Relaxed structures: InAs/In0.125Al0.4375Ga0.4375As0.25Sb0.75 on InP(001)

Each layer is strained to the substrate's lattice, and an alloy is one quasirandom cell.

Bulk In0.125Al0.4375Ga0.4375As0.25Sb0.75, strained in its (001) plane (7 Al, 4 As, 7 Ga, 2 In and 12 Sb atoms), relaxed in r2SCAN+rVV10:
32
Lattice="8.3226 0 0 0 8.3226 0 0 0 12.4654" pbc="T T T"
Al 0.157 4.169 0.843
Al 4.031 4.175 0.841
In 0.115 8.321 0.861
Ga 4.056 8.302 0.851
Sb 6.249 4.224 2.285
As 2.195 0.016 2.445
As 2.106 4.144 2.382
Sb 6.147 8.27 2.368
Al 2.187 2.084 3.846
Ga 2.117 6.237 3.763
Ga 6.239 6.24 3.938
In 6.133 2.096 4.05
Sb 4.124 6.232 5.439
Sb 0.062 6.268 5.411
Sb 0.135 2.06 5.507
As 4 2.066 5.53
Ga 4.11 4.077 6.922
Ga 4.055 0.059 6.989
Al 0.018 4.186 7.01
Ga 0.109 8.304 7.08
As 2.107 0.01 8.524
Sb 6.222 0.007 8.538
Sb 6.186 4.149 8.525
Sb 2.11 4.163 8.557
Al 2.105 1.974 10.013
Al 2.111 6.36 9.983
Ga 6.186 6.235 10.131
Al 6.212 2.086 10.162
Sb 0.055 2.153 11.629
Sb 0.048 6.177 11.592
Sb 4.1 2.056 11.733
Sb 4.084 6.26 11.699

A superlattice of the two layers (10 Al, 31 As, 10 Ga, 28 In and 17 Sb atoms), relaxed in r2SCAN:
96
Lattice="8.3226 0 0 0 8.3226 0 0 0 37.6245" pbc="T T T"
In 4.116 0.051 0.726
In 4.102 4.105 0.791
In 0.037 4.189 0.837
In 0.028 8.296 0.826
As 6.208 0.012 2.32
As 6.22 4.145 2.337
As 2.086 4.166 2.437
As 2.103 8.314 2.4
In 6.241 2.074 3.94
In 6.214 6.243 3.911
In 2.077 2.068 3.982
In 2.1 6.25 3.993
As 4.171 2.078 5.54
As 8.309 2.075 5.538
As 8.297 6.242 5.508
As 4.181 6.241 5.555
In 4.167 0.003 7.126
In 4.166 4.155 7.126
In 8.318 4.167 7.106
In 8.316 8.312 7.107
As 2.074 4.162 8.697
As 6.248 4.161 8.699
As 2.074 8.319 8.691
As 6.249 8.32 8.694
In 2.075 2.074 10.279
In 6.25 2.075 10.268
In 2.077 6.245 10.283
In 6.249 6.244 10.272
As 4.172 2.065 11.844
As 4.171 6.256 11.847
As 8.315 2.074 11.861
As 8.316 6.246 11.866
In 4.185 4.16 13.395
In 8.304 4.157 13.437
In 4.186 -0.001 13.45
In 8.306 0.002 13.454
As 2.104 4.154 14.947
As 2.085 0.007 14.999
As 6.224 4.164 15.028
As 6.246 8.319 15.078
In 2.113 2.103 16.55
In 2.094 6.22 16.524
In 6.22 2.102 16.64
In 6.229 6.22 16.652
As 0.049 2.195 18.138
As 4.121 2.085 18.236
As 0.064 6.137 18.154
As 4.097 6.235 18.203
In 0.124 0.016 19.586
Al 0.137 4.156 19.602
Al 4.06 4.176 19.583
Ga 4.057 8.306 19.566
As 2.115 4.137 21.106
Sb 6.249 4.22 21.058
Sb 6.15 8.274 21.093
As 2.203 0.022 21.173
Ga 2.123 6.232 22.486
Al 2.194 2.089 22.575
Ga 6.241 6.25 22.677
In 6.128 2.087 22.799
Sb 0.069 6.271 24.142
Sb 0.141 2.057 24.238
Sb 4.123 6.239 24.174
As 3.995 2.065 24.274
Ga 4.053 0.059 25.73
Ga 4.11 4.083 25.659
Al 0.021 4.185 25.738
Ga 0.113 8.304 25.814
As 2.105 0.009 27.261
Sb 6.225 0.01 27.273
Sb 6.192 4.15 27.258
Sb 2.107 4.167 27.297
Al 2.106 1.972 28.746
Al 2.107 6.366 28.724
Al 6.216 2.088 28.897
Ga 6.188 6.237 28.864
Sb 0.046 6.187 30.335
Sb 0.059 2.146 30.365
Sb 4.086 6.268 30.433
Sb 4.101 2.051 30.464
Al 0.168 4.167 32.031
Al 4.023 4.175 32.025
In 0.103 0.002 32.083
Ga 4.065 8.304 32.065
Sb 6.249 4.208 33.443
As 2.108 4.147 33.578
Sb 6.143 8.278 33.611
As 2.196 0.021 33.658
Ga 2.115 6.234 34.976
Al 2.185 2.096 35.058
Ga 6.242 6.193 35.119
In 6.116 2.137 35.272
Sb 0.048 6.237 36.596
Sb 4.139 6.205 36.627
Sb 0.133 2.087 36.7
As 3.981 2.11 36.736
